Relaxed point defects in PbTa2N2Cl6 (C2/m)

Each is one defect in a periodic cell, named by the atoms that it adds and removes. Nearby atoms may have rearranged, and its site needn't be the most stable one. Unless it was free, the lattice is the bulk crystal's, which may come from another functional.

Pb in place of one Cl atom (Cl29N10Pb6Ta10, charge +1), loosely relaxed in r2SCAN+rVV10:
55
Lattice="7.7067 -5.94 -0.1173 -4.2876 -5.94 -7.8195 3.4191 7.92 -7.9368" pbc="T T T"
Ta 2.778 -1.916 -14.691
Cl 0.035 2.072 -14.522
Cl 5.211 -1.758 -14.167
Cl 3.017 1.917 -12.476
Cl 2.777 -2.062 -12.13
Pb 5.14 -3.948 -12.031
Cl 7.337 -1.871 -11.618
Pb 4.979 -0.146 -11.382
Cl -0.302 0.068 -11.426
Cl 4.987 -5.955 -9.452
Cl 4.918 -2.168 -9.467
Cl 4.877 2.089 -9.471
Cl -2.817 -3.683 -9.416
Cl 1.979 -7.804 -9.259
Cl 2.038 -4.211 -9.26
Cl 2.211 -0.018 -9.163
Cl 2.019 4.039 -9.249
Ta 7.456 -2.015 -9.066
Ta 7.405 1.994 -9.071
Ta -0.277 -3.966 -9.003
N -0.953 -5.969 -8.918
N 7.294 -3.964 -8.91
N -0.39 -2.035 -8.879
Ta -0.056 -0.043 -8.884
N 7.059 0.042 -8.883
N 7.14 4.011 -8.864
Pb 3.423 -6.01 -7.207
N 7.303 -1.937 -7.095
N 7.372 2.044 -7.128
N -0.422 -7.805 -7.048
Ta -1.172 -5.929 -6.954
N -0.444 -4.135 -7.021
Ta 7.391 -4.035 -6.933
Ta -0.252 -2.018 -6.862
N -0.472 -0.053 -6.866
Ta 7.011 -0.013 -6.898
Cl 4.975 -8.122 -6.6
Cl 4.754 0.031 -6.594
Cl 4.79 4.02 -6.569
Cl 4.948 -3.858 -6.549
Cl 2.042 -2.204 -6.435
Cl 9.541 0.015 -6.45
Cl 2.015 2.007 -6.384
Cl 7.269 -3.819 -4.36
Cl -0.463 -2.015 -4.288
Cl 7.163 0.051 -4.335
Pb 1.795 3.975 -4.098
Cl 3.771 -5.999 -3.818
Pb 1.556 -3.887 -3.735
Cl 3.859 -1.982 -3.701
Cl 3.94 1.844 -3.713
Pb 1.594 0.081 -3.355
Cl 6.252 -5.898 -1.533
Cl 1.37 -2.164 -1.516
Ta 3.948 -1.957 -1.195

Pb in place of one Cl atom (Cl29N10Pb6Ta10, charge +3), relaxed in r2SCAN+rVV10:
55
Lattice="7.7067 -5.94 -0.1173 -4.2876 -5.94 -7.8195 3.4191 7.92 -7.9368" pbc="T T T"
Ta 2.731 -1.947 -14.672
Cl 0.159 2.086 -14.565
Cl 5.199 -1.835 -14.161
Cl 3.158 1.949 -12.49
Pb 5.059 -3.909 -12.057
Cl 2.747 -2.04 -12.135
Cl 7.424 -1.977 -11.602
Cl -0.229 -4.008 -11.522
Pb 5.074 -0.159 -11.439
Cl -0.31 0.037 -11.425
Cl 4.971 -5.969 -9.464
Cl -2.726 -3.784 -9.501
Cl 4.983 -2.15 -9.485
Cl 4.894 2.018 -9.489
Cl 2.036 -7.912 -9.211
Cl 2.076 -4.059 -9.232
Cl 2.079 3.97 -9.203
Ta 7.521 -1.983 -9.085
Cl 2.146 -0.02 -9.14
Ta 7.422 1.99 -9.086
Ta -0.275 -3.976 -9.024
Ta -0.111 -0.01 -8.935
N 7.125 -0.003 -8.867
N 7.128 3.988 -8.856
N -0.706 -5.938 -8.834
N 7.277 -3.979 -8.807
N -0.397 -2.003 -8.707
Pb 3.227 -6.002 -7.374
N 7.408 -1.968 -7.089
N 7.329 2.008 -7.121
N -0.434 -7.839 -7.022
N -0.364 -4.067 -7.025
Ta -1.046 -5.927 -6.883
N -0.326 -0.033 -6.944
Ta 7.027 0.004 -6.874
Ta 7.213 -3.953 -6.84
Ta -0.445 -2.018 -6.725
Cl 4.869 -8.111 -6.595
Cl 4.848 -3.852 -6.555
Cl 4.771 -0.042 -6.622
Cl 4.747 4.01 -6.62
Cl 9.565 0.054 -6.44
Cl 1.913 -2.124 -6.276
Cl 1.925 1.933 -6.274
Cl 7.145 -3.916 -4.315
Cl 7.144 -0.013 -4.336
Cl -0.589 -1.985 -4.212
Pb 1.769 4.003 -4.18
Cl 3.819 -5.982 -3.781
Pb 1.668 0.105 -3.766
Pb 1.654 -3.836 -3.655
Cl 3.973 -1.958 -3.671
Cl 1.453 -1.985 -1.568
Cl 6.258 -5.893 -1.47
Ta 3.978 -1.979 -1.174

Pb in place of one Cl atom (Cl29N10Pb6Ta10, charge -1), loosely relaxed in r2SCAN+rVV10:
55
Lattice="7.7067 -5.94 -0.1173 -4.2876 -5.94 -7.8195 3.4191 7.92 -7.9368" pbc="T T T"
Ta 2.716 -1.964 -14.78
Cl 5.283 -2.159 -14.248
Cl 0.955 1.935 -14.132
Pb 4.995 0.186 -12.297
Cl 2.745 -1.936 -12.192
Pb 4.932 -3.919 -11.958
Cl 7.464 -1.987 -11.647
Cl -0.282 -3.877 -11.474
Cl -0.3 0.054 -11.517
Pb 1.946 1.997 -11.465
Cl 4.87 1.962 -9.701
Cl 4.944 -5.904 -9.55
Cl 4.973 -1.971 -9.635
Cl -2.695 -4.07 -9.374
Cl 2.135 -8.092 -9.252
Cl 2.125 -3.822 -9.219
Cl 2.025 -0.015 -9.199
Cl 2.022 4.037 -9.177
Ta 7.369 -1.96 -9.063
Ta 7.389 1.993 -9.135
N -0.392 -5.964 -8.894
Ta -0.138 -3.962 -8.876
Ta -0.328 -0.044 -8.903
N 7.089 0.01 -8.863
N 7.079 3.939 -8.938
N 7.174 -3.942 -8.838
N -0.586 -1.975 -8.815
N 7.336 -1.947 -7.105
N 7.316 1.98 -7.143
N -0.169 -8.003 -6.941
Ta -0.161 -5.94 -6.897
Ta 7.093 -3.956 -6.86
N -0.332 0.023 -6.94
Ta 7.003 0.035 -6.885
N -0.19 -3.944 -6.788
Ta -0.613 -2.035 -6.792
Cl 4.718 0.026 -6.665
Cl 4.726 4.052 -6.707
Cl 4.818 -8.047 -6.641
Cl 2.233 -5.97 -6.606
Cl 4.809 -3.895 -6.61
Cl 1.913 -1.894 -6.297
Cl 9.499 0.016 -6.332
Cl 1.856 2.057 -6.228
Cl 7.114 -3.938 -4.294
Cl 7.007 0.056 -4.324
Pb 1.695 -4.012 -4.245
Cl -0.55 -2.015 -4.205
Cl 3.94 -5.972 -3.769
Pb 1.875 -0.115 -3.813
Pb 1.65 3.799 -3.828
Cl 4.077 -1.995 -3.713
Cl 1.602 -1.918 -1.632
Cl 6.251 -5.981 -1.45
Ta 4.145 -1.985 -1.148

Pb in place of one Cl atom (Cl29N10Pb6Ta10, charge +2, atomic moments summing to 0.8 μB), loosely relaxed in r2SCAN+rVV10:
55
Lattice="7.7067 -5.94 -0.1173 -4.2876 -5.94 -7.8195 3.4191 7.92 -7.9368" pbc="T T T"
Ta 2.763 -1.928 -14.686
Cl 0.06 2.085 -14.53
Cl 5.201 -1.766 -14.166
Cl 3.031 1.937 -12.478
Pb 5.095 -3.933 -12.073
Cl 2.765 -2.067 -12.132
Cl 7.354 -1.9 -11.619
Cl -0.32 -4.072 -11.531
Pb 4.985 -0.149 -11.392
Cl -0.291 0.058 -11.439
Cl 4.996 -5.96 -9.473
Cl 4.94 -2.178 -9.477
Cl 4.881 2.07 -9.471
Cl -2.785 -3.664 -9.43
Cl 1.988 -7.822 -9.252
Cl 2.053 -4.185 -9.262
Cl 2.182 -0.022 -9.163
Cl 2.031 4.024 -9.244
Ta 7.47 -1.994 -9.087
Ta 7.414 1.994 -9.081
Ta -0.268 -3.98 -9.023
N -0.918 -5.956 -8.904
N 7.321 -3.968 -8.863
Ta -0.087 -0.03 -8.943
N 7.08 0.032 -8.885
N 7.14 4.007 -8.864
N -0.354 -2.034 -8.792
Pb 3.386 -6.013 -7.245
N 7.323 -1.943 -7.11
N 7.361 2.035 -7.131
N -0.434 -7.808 -7.046
N -0.407 -4.122 -7.044
Ta -1.149 -5.932 -6.937
Ta 7.345 -4.004 -6.894
N -0.442 -0.047 -6.941
Ta 7.007 -0.006 -6.895
Ta -0.298 -2.025 -6.797
Cl 4.956 -8.123 -6.589
Cl 4.753 0.013 -6.611
Cl 4.777 4.01 -6.579
Cl 4.922 -3.856 -6.549
Cl 9.543 0.022 -6.459
Cl 2.005 -2.175 -6.389
Cl 1.981 1.977 -6.351
Cl 7.223 -3.829 -4.346
Cl -0.5 -2.015 -4.263
Cl 7.149 0.027 -4.346
Pb 1.772 3.974 -4.146
Cl 3.781 -5.996 -3.807
Pb 1.586 -3.894 -3.703
Cl 3.869 -1.955 -3.69
Pb 1.601 0.079 -3.364
Cl 6.258 -5.894 -1.522
Cl 1.378 -2.142 -1.512
Ta 3.955 -1.968 -1.192

Pb in place of one N atom (Cl30N9Pb6Ta10, charge +1), loosely relaxed in r2SCAN+rVV10:
55
Lattice="7.7067 -5.94 -0.1173 -4.2876 -5.94 -7.8195 3.4191 7.92 -7.9368" pbc="T T T"
N 3.003 0.027 -14.84
Ta 2.832 -2.046 -14.713
Cl 0.611 2.218 -14.518
Cl 5.347 -1.554 -14.424
Pb 5.661 -4.099 -13.658
Cl 2.898 -1.824 -12.182
Cl 2.853 2.112 -12.129
Pb 4.961 0.013 -11.848
Cl 7.134 -2.052 -11.698
Pb -2.433 -2.045 -11.724
Cl -0.365 0.089 -11.524
Cl -0.011 -3.891 -11.418
Pb 5.16 -3.973 -10.458
Cl 5.044 1.997 -9.512
Cl 4.891 -6.424 -9.363
Cl -2.57 -3.903 -9.431
Cl 1.78 3.54 -9.361
Cl 4.728 -1.542 -9.341
Cl 2.034 -7.812 -9.199
Ta 7.275 -1.937 -9.178
Cl 1.944 0.29 -9.165
Cl 2.233 -3.982 -9.028
Ta -0.297 -0.065 -8.983
N 7.262 -0.055 -9.002
Ta -0.068 -3.961 -8.926
Ta 7.567 1.935 -8.923
N -0.417 -5.879 -8.68
N -0.324 -1.929 -8.675
N 7.106 -2.276 -7.258
N -0.546 0.26 -7.125
N -0.234 -3.867 -6.927
Ta 7.146 -0.064 -6.933
Cl 9.615 -0.693 -6.77
N 7.573 1.907 -6.824
Ta -0.475 -5.953 -6.709
Cl 4.851 3.774 -6.66
Ta -0.493 -1.979 -6.649
Cl 4.898 0.13 -6.574
Cl 4.933 -7.979 -6.51
Cl 4.591 -3.985 -6.448
Ta 6.878 -3.955 -6.387
Cl 1.907 -1.712 -6.255
Cl 1.928 -5.952 -6.214
Cl 1.694 1.902 -6.031
Cl 7.355 -0.287 -4.436
Cl -0.524 -1.624 -4.193
Cl 6.936 -3.844 -4.058
Pb 1.905 -0.08 -3.776
Pb 2.046 -4.086 -3.72
Cl 4.073 -1.87 -3.661
Cl 4.155 -5.914 -3.567
Cl 1.575 -1.975 -1.568
Cl 6.47 -5.979 -1.14
Ta 4.06 -2.023 -1.075
N 3.828 -3.964 -0.997

Pb in place of one N atom (Cl30N9Pb6Ta10, charge +3), loosely relaxed in r2SCAN+rVV10:
55
Lattice="7.7067 -5.94 -0.1173 -4.2876 -5.94 -7.8195 3.4191 7.92 -7.9368" pbc="T T T"
N 2.982 0.004 -14.851
Ta 2.855 -1.963 -14.635
Cl 5.414 -1.58 -14.455
Cl 0.431 2.08 -14.499
Pb 5.532 -3.981 -13.211
Cl 3.218 -5.973 -12.208
Cl 3.129 -2.154 -12.148
Cl 2.74 1.931 -12.101
Pb -2.267 -2.027 -11.871
Pb 5.101 0.053 -11.937
Cl 7.239 -2.085 -11.61
Cl -0.311 0.149 -11.463
Cl -0.122 -3.985 -11.442
Pb 4.906 -3.926 -9.776
Cl -2.68 -3.89 -9.493
Cl 5.126 2.008 -9.528
Cl 5.002 -6.582 -9.428
Cl 4.913 -1.293 -9.34
Cl 1.935 3.612 -9.293
Cl 1.972 -7.768 -9.247
Ta 7.438 -1.839 -9.172
Cl 2.016 -4.192 -9.069
Cl 2.016 0.256 -9.133
Ta 7.659 2.036 -9.069
Ta -0.208 -0.145 -8.99
Ta -0.27 -4 -8.927
N 7.427 0.03 -8.84
N 7.259 3.958 -8.78
N -0.262 -1.998 -8.664
N -0.585 -5.945 -8.644
N 7.26 -2.091 -7.238
N -0.477 0.139 -7.097
N 7.678 1.949 -7.051
Cl 4.618 -3.953 -6.901
N -0.4 -3.93 -6.92
Ta 7.224 -0.018 -6.833
Ta -0.657 -5.933 -6.656
Cl 9.767 -0.462 -6.722
Ta 6.971 -3.941 -6.629
Ta -0.543 -1.981 -6.636
Cl 4.895 -7.903 -6.499
Cl 4.992 0.162 -6.478
Cl 4.895 3.768 -6.522
Cl 1.802 -5.899 -6.215
Cl 1.883 -1.846 -6.235
Cl 1.712 1.903 -6.136
Cl 6.739 -3.844 -4.341
Cl -0.544 -1.865 -4.158
Pb 1.753 -4.056 -3.802
Pb 1.81 -0.13 -3.826
Cl 4.104 -5.904 -3.667
Cl 3.974 -1.996 -3.661
Cl 1.538 -2.047 -1.56
Cl 6.505 -5.813 -1.408
Ta 4.01 -1.959 -1.104

Pb in place of one N atom (Cl30N9Pb6Ta10, charge +5), loosely relaxed in r2SCAN+rVV10:
55
Lattice="7.7067 -5.94 -0.1173 -4.2876 -5.94 -7.8195 3.4191 7.92 -7.9368" pbc="T T T"
N 2.909 -0.003 -14.819
Ta 2.715 -2.02 -14.611
Cl 0.426 2.093 -14.619
Cl 5.234 -1.786 -14.248
Pb 6.309 -3.817 -12.699
Cl 2.805 -1.691 -12.089
Cl 2.701 2.056 -12.095
Pb -2.113 -1.94 -11.909
Pb 5.255 0.078 -11.877
Cl 7.801 -1.628 -11.802
Cl 0.128 -0.038 -11.523
Cl 0.183 -4.082 -11.343
Pb 2.976 -4.294 -11.104
Cl 5.38 -2.471 -9.898
Cl 5.238 -5.85 -9.778
Cl -2.537 -3.781 -9.506
Cl 5.064 1.935 -9.548
Ta 7.632 -1.808 -9.283
Cl 2.167 3.773 -9.184
Cl 2.044 -7.859 -9.076
Ta 7.591 2.052 -9.077
Ta -0.102 -0.131 -9.037
Cl 2.121 0.323 -9.008
N 7.369 -0.003 -8.893
Ta -0.247 -3.986 -8.789
N -0.196 -1.926 -8.653
N 7.221 3.953 -8.746
N -0.429 -5.927 -8.585
Cl 2.157 -3.972 -8.626
N 7.291 -2.298 -7.469
N -0.51 0.335 -7.204
N 7.327 1.88 -7.031
N -0.51 -3.838 -6.866
Ta 7.091 -0.071 -6.909
Cl 4.837 -0.079 -6.751
Cl 4.829 -7.658 -6.736
Ta -0.619 -6.004 -6.586
Ta -0.618 -1.9 -6.618
Cl 4.742 3.78 -6.602
Cl 4.725 -3.817 -6.501
Cl 9.577 -0.175 -6.458
Ta 6.978 -3.929 -6.413
Cl 1.81 -1.757 -6.168
Cl 1.788 -5.933 -6.122
Cl 1.805 1.975 -6.024
Cl 7.082 -0.984 -4.591
Cl -0.634 -1.73 -4.189
Cl 7.001 -4.208 -4.1
Pb 1.772 -0.094 -3.836
Pb 1.664 -3.961 -3.678
Cl 4.097 -5.853 -3.604
Cl 4.018 -2.045 -3.566
Cl 1.563 -1.969 -1.53
Cl 6.427 -5.865 -1.238
Ta 4.068 -1.968 -1.088

Pb in place of one N atom (Cl30N9Pb6Ta10, charge -1), loosely relaxed in r2SCAN+rVV10:
55
Lattice="7.7067 -5.94 -0.1173 -4.2876 -5.94 -7.8195 3.4191 7.92 -7.9368" pbc="T T T"
N 3.083 -0.007 -14.903
Ta 2.924 -1.977 -14.706
Cl 5.488 -1.604 -14.493
Cl 0.41 1.919 -14.404
Pb 5.42 -3.956 -13.093
Cl 3.212 -5.785 -12.196
Cl 3.203 -2 -12.15
Cl 2.815 1.803 -12.098
Pb 5.283 0.134 -11.971
Cl -0.435 -4.049 -11.462
Cl 7.253 -2.091 -11.548
Cl -0.45 0.143 -11.373
Pb 4.793 -3.891 -9.657
Cl 5.151 2.004 -9.552
Cl 1.936 -7.746 -9.351
Cl 4.902 -6.55 -9.364
Cl -2.845 -3.901 -9.374
Cl 4.922 -1.234 -9.337
Cl 1.933 3.587 -9.267
Cl 1.829 -4.133 -9.23
Cl 1.937 0.161 -9.157
Ta 7.393 -1.98 -9.042
Ta 7.685 1.948 -9.024
Ta -0.327 -0.031 -8.884
N 7.46 0 -8.907
Ta -0.461 -3.936 -8.839
N 7.256 3.952 -8.833
N -0.696 -5.968 -8.666
N -0.403 -1.979 -8.696
Ta 6.907 -3.945 -7.026
N 7.327 -2.001 -6.988
N 7.799 2.018 -7.028
N -0.406 -4.005 -6.868
Cl 4.521 -3.923 -6.883
Ta 7.262 -0.056 -6.918
N -0.424 0.032 -6.834
Ta -0.682 -5.948 -6.7
Ta -0.617 -1.917 -6.705
Cl 9.829 -0.388 -6.678
Cl 4.811 -7.956 -6.456
Cl 5.021 0.272 -6.502
Cl 4.959 3.782 -6.489
Cl 1.828 -5.903 -6.273
Cl 1.868 -1.948 -6.268
Cl 1.818 1.913 -6.29
Cl 6.982 -3.885 -4.441
Cl -0.568 -2.115 -4.136
Pb 1.533 0.026 -4.137
Pb 1.646 3.812 -4.147
Pb 1.744 -3.938 -3.835
Cl 4.146 -5.806 -3.692
Cl 3.896 -1.948 -3.714
Cl 1.504 -2.125 -1.561
Cl 6.536 -5.899 -1.449
Ta 3.968 -1.96 -1.134

Pb in place of one N atom (Cl30N9Pb6Ta10, charge -3), loosely relaxed in r2SCAN+rVV10:
55
Lattice="7.7067 -5.94 -0.1173 -4.2876 -5.94 -7.8195 3.4191 7.92 -7.9368" pbc="T T T"
Ta 2.967 -2.036 -14.719
Cl 5.465 -1.788 -14.433
Cl 0.433 1.902 -14.386
Cl 3.208 -5.75 -12.231
Pb 5.778 -3.992 -12.184
Cl 3.147 -1.987 -12.173
Pb 5.297 0.069 -12.191
Cl 2.883 1.894 -12.115
Cl 7.486 -1.817 -11.655
Cl -0.253 -0.219 -11.521
Cl 4.925 -6.575 -9.603
Cl 5.141 2.02 -9.59
Cl 4.967 -1.221 -9.543
Cl 1.717 -4.112 -9.364
Cl -2.894 -3.934 -9.354
Cl 1.963 -7.76 -9.304
Pb 4.727 -3.897 -9.195
Cl 1.845 0.208 -9.176
Cl 1.886 3.545 -9.232
Ta 7.322 -2.064 -9.06
Ta 7.625 1.913 -9.065
Ta -0.532 -3.902 -8.86
N 7.441 -0.038 -8.93
Ta -0.45 0.062 -8.909
N -0.703 -5.965 -8.685
N -0.446 -1.947 -8.739
N 7.664 1.986 -7.1
N -0.31 -7.926 -6.959
N 7.353 -2.032 -6.99
Ta 7.309 -0.082 -6.951
N -0.451 -3.985 -6.897
Ta 6.79 -3.937 -6.931
Ta -0.623 -1.881 -6.764
N -0.487 0.06 -6.842
Ta -0.691 -5.938 -6.736
Cl 9.817 -0.252 -6.698
Cl 4.777 -7.907 -6.566
Cl 5.028 0.179 -6.56
Cl 4.97 3.774 -6.552
Cl 1.851 -5.843 -6.363
Cl 1.849 -1.914 -6.319
Cl 1.799 1.841 -6.349
Cl 4.53 -3.82 -6.172
Pb 1.699 3.902 -4.395
Cl 7.092 -3.875 -4.324
Cl -0.552 -2.14 -4.183
Pb 1.505 0.099 -4.107
Pb 1.819 -3.92 -3.914
Cl 4.134 -5.907 -3.713
Cl 3.888 -1.811 -3.672
Cl 3.756 1.877 -3.695
Cl 1.51 -2.163 -1.563
Cl 6.491 -5.937 -1.467
Ta 3.986 -1.97 -1.106
N 3.878 -3.966 -0.929

Pb in place of one N atom (Cl30N9Pb6Ta10, charge +2, atomic moments summing to 0.8 μB), loosely relaxed in r2SCAN+rVV10:
55
Lattice="7.7067 -5.94 -0.1173 -4.2876 -5.94 -7.8195 3.4191 7.92 -7.9368" pbc="T T T"
N 2.971 0.021 -14.862
Ta 2.794 -2.011 -14.638
Cl 0.62 2.257 -14.557
Cl 5.315 -1.524 -14.36
Pb 5.732 -4.092 -13.689
Cl 2.86 -1.838 -12.145
Cl 2.828 2.08 -12.136
Pb 4.956 0.016 -11.808
Pb -2.433 -2.056 -11.717
Cl 7.143 -2.049 -11.666
Cl -0.381 0.108 -11.522
Cl -0.011 -3.886 -11.43
Pb 5.128 -3.959 -10.441
Cl 5.07 2.027 -9.532
Cl 4.898 -6.427 -9.361
Cl -2.554 -3.93 -9.446
Cl 4.733 -1.515 -9.323
Cl 1.788 3.562 -9.337
Cl 2.042 -7.873 -9.193
Ta 7.285 -1.924 -9.166
Cl 1.946 0.302 -9.182
Cl 2.237 -4.001 -9.039
Ta -0.289 -0.075 -8.993
Ta 7.604 1.95 -8.971
Ta -0.064 -3.962 -8.944
N 7.253 -0.031 -8.908
N 7.249 3.941 -8.815
N -0.38 -5.905 -8.683
N -0.312 -1.941 -8.689
N 7.096 -2.229 -7.244
N -0.533 0.237 -7.127
N -0.232 -3.879 -6.943
Ta 7.097 -0.07 -6.869
N 7.587 1.924 -6.921
Ta -0.467 -5.938 -6.71
Ta -0.494 -1.98 -6.657
Cl 9.587 -0.684 -6.728
Cl 4.86 0.16 -6.555
Cl 4.819 3.778 -6.641
Cl 4.94 -7.986 -6.51
Cl 4.601 -4 -6.489
Ta 6.882 -3.959 -6.421
Cl 1.92 -1.732 -6.276
Cl 1.928 -5.969 -6.212
Cl 1.695 1.917 -6.063
Cl 7.317 -0.242 -4.413
Cl -0.499 -1.679 -4.193
Cl 6.939 -3.882 -4.097
Pb 1.969 -4.076 -3.791
Pb 1.926 -0.093 -3.832
Cl 4.082 -1.945 -3.657
Cl 4.184 -5.881 -3.567
Cl 1.596 -1.994 -1.587
Cl 6.503 -5.968 -1.152
Ta 4.067 -2.01 -1.092

Pb in place of one N atom (Cl30N9Pb6Ta10, charge +4, atomic moments summing to 0.8 μB), loosely relaxed in r2SCAN+rVV10:
55
Lattice="7.7067 -5.94 -0.1173 -4.2876 -5.94 -7.8195 3.4191 7.92 -7.9368" pbc="T T T"
N 2.921 0.021 -14.802
Ta 2.738 -2.057 -14.647
Cl 0.417 2.152 -14.6
Cl 5.25 -1.745 -14.275
Pb 6.207 -3.882 -12.796
Cl 2.8 -1.665 -12.125
Cl 2.772 2.185 -12.12
Pb -1.875 -1.919 -12.005
Pb 5.205 0.113 -11.88
Cl 7.635 -1.675 -11.785
Cl 0.285 0.177 -11.508
Cl 0.209 -4.121 -11.369
Pb 3 -4.248 -11.12
Cl 5.396 -5.695 -9.855
Cl 5.156 -2.317 -9.762
Cl -2.535 -3.707 -9.6
Cl 5.053 1.894 -9.486
Ta 7.433 -1.864 -9.25
Cl 1.89 3.35 -9.227
Cl 2.037 -7.835 -9.08
Ta 0.038 -0.122 -9.042
Cl 2.307 -0.006 -8.962
Ta 7.593 2.009 -8.964
N 7.371 -0.033 -8.921
Ta -0.255 -3.981 -8.812
N 7.167 3.965 -8.812
N -0.228 -1.907 -8.701
N -0.487 -5.909 -8.611
Cl 2.133 -3.932 -8.632
N 7.215 -2.296 -7.379
N -0.426 0.347 -7.228
N -0.532 -3.808 -6.903
Ta 7.156 -0.098 -6.901
N 7.4 1.884 -6.887
Cl 4.806 -7.606 -6.829
Ta -0.639 -1.874 -6.658
Ta -0.61 -5.995 -6.613
Cl 9.687 -0.273 -6.625
Cl 4.906 -0.087 -6.631
Cl 4.744 3.75 -6.605
Cl 4.701 -3.935 -6.528
Ta 6.958 -3.948 -6.388
Cl 1.797 -5.904 -6.165
Cl 1.772 -1.796 -6.106
Cl 1.794 1.956 -5.962
Cl 7.306 -0.914 -4.523
Cl -0.752 -1.681 -4.234
Cl 6.93 -4.144 -4.081
Pb 1.657 -0.138 -3.739
Cl 4.063 -5.85 -3.571
Pb 1.83 -4.006 -3.623
Cl 4.012 -1.917 -3.569
Cl 1.505 -1.994 -1.509
Cl 6.431 -5.846 -1.229
Ta 4.061 -1.991 -1.063

Pb in place of one N atom (Cl30N9Pb6Ta10, charge -2, atomic moments summing to 0.6 μB), loosely relaxed in r2SCAN+rVV10:
55
Lattice="7.7067 -5.94 -0.1173 -4.2876 -5.94 -7.8195 3.4191 7.92 -7.9368" pbc="T T T"
N 3.12 -0.018 -14.887
Ta 2.923 -2.011 -14.704
Cl 5.484 -1.74 -14.455
Cl 0.429 1.881 -14.376
Pb 5.498 -3.976 -12.7
Cl 3.164 -5.815 -12.226
Cl 3.164 -1.965 -12.16
Pb 5.375 0.119 -12.115
Cl 2.881 1.815 -12.096
Cl 7.414 -1.992 -11.644
Cl -0.356 -0.033 -11.468
Cl 5.153 2.002 -9.578
Cl 4.915 -6.574 -9.515
Cl 4.982 -1.222 -9.489
Cl -2.873 -3.929 -9.358
Pb 4.772 -3.889 -9.448
Cl 1.962 -7.778 -9.313
Cl 1.77 -4.111 -9.263
Cl 1.882 0.16 -9.158
Cl 1.946 3.585 -9.248
Ta 7.394 -2.003 -9.076
Ta 7.663 1.941 -9.036
Ta -0.4 0.016 -8.887
N 7.463 -0.007 -8.948
Ta -0.507 -3.918 -8.829
N 7.25 3.956 -8.842
N -0.69 -5.973 -8.659
N -0.433 -1.965 -8.708
Ta 6.859 -3.936 -6.979
N 7.357 -2.009 -7.017
Ta 7.264 -0.06 -6.954
N 7.727 2.003 -7.046
N -0.452 -3.999 -6.86
N -0.471 0.047 -6.824
Ta -0.677 -5.951 -6.703
Ta -0.633 -1.895 -6.723
Cl 9.816 -0.281 -6.668
Cl 5.004 0.207 -6.57
Cl 4.774 -7.911 -6.517
Cl 4.524 -3.83 -6.521
Cl 4.943 3.78 -6.523
Cl 1.848 -5.862 -6.327
Cl 1.836 -1.929 -6.271
Cl 1.812 1.871 -6.324
Cl 7.045 -3.866 -4.385
Pb 1.705 3.844 -4.269
Cl -0.586 -2.115 -4.148
Pb 1.508 0.051 -4.099
Pb 1.753 -3.933 -3.835
Cl 4.15 -5.801 -3.705
Cl 3.892 -1.891 -3.687
Cl 3.808 1.859 -3.654
Cl 1.507 -2.119 -1.559
Cl 6.518 -5.899 -1.45
Ta 3.991 -1.969 -1.108

Pb in place of one Ta atom (Cl30N10Pb6Ta9, charge -3), relaxed in r2SCAN+rVV10:
55
Lattice="7.7067 -5.94 -0.1173 -4.2876 -5.94 -7.8195 3.4191 7.92 -7.9368" pbc="T T T"
Ta 2.862 -1.836 -14.783
Cl -0.491 1.947 -14.441
Cl 5.273 -1.586 -14.205
Pb 5.588 -3.918 -12.436
Cl 2.815 -1.832 -12.253
Pb 5.098 0.142 -11.734
Cl -0.307 -3.52 -11.645
Cl 7.514 -1.945 -11.628
Cl -0.069 0.153 -11.54
Cl 2.891 2.006 -11.447
Cl 5.079 -5.896 -9.736
N -0.475 -5.931 -9.564
Cl 4.989 -2.04 -9.621
Cl 5.146 2.068 -9.476
Cl -2.771 -4.009 -9.445
Cl 2.172 -7.815 -9.201
Cl 2.145 -3.979 -9.249
Ta -0.143 -4.054 -9.076
Cl 2.126 -0.101 -9.067
Cl 1.987 4.048 -9.055
Ta 7.387 -1.979 -9.032
Ta -0.177 -0.067 -8.995
Ta 7.618 2.019 -9.048
N 7.243 -3.973 -8.861
N -0.465 -2.003 -8.86
N 7.172 0.017 -8.824
N -0.409 -7.839 -7.208
N -0.34 -4.022 -7.199
N 7.148 -1.984 -7.085
N 7.498 2.016 -7.078
N -0.366 -0.061 -7.038
Ta 7.052 -4.038 -6.909
Ta -0.586 -2.104 -6.856
Ta 7.008 0.039 -6.872
Cl 4.814 -7.951 -6.763
Cl 4.747 -4.131 -6.755
Cl 4.847 4.023 -6.774
Cl 4.708 0.168 -6.702
Cl 1.853 -2.071 -6.293
Cl 9.428 -0.336 -6.259
Cl 1.755 2.036 -6.235
Pb -1.246 -5.92 -6.111
Cl 1.827 -5.98 -6.006
Cl 6.984 -4.037 -4.354
Cl -0.646 -2.26 -4.328
Cl 6.916 0.024 -4.341
Pb 1.715 -3.976 -4.022
Pb 9.004 -2.072 -3.907
Cl 4.137 -2.306 -3.847
Cl 4.11 -6.088 -3.665
Pb 2.369 0.006 -3.635
Cl 1.589 -2.033 -1.719
Cl 6.446 -6.083 -1.492
Ta 4.135 -1.858 -1.26
N 3.951 -3.952 -1.007
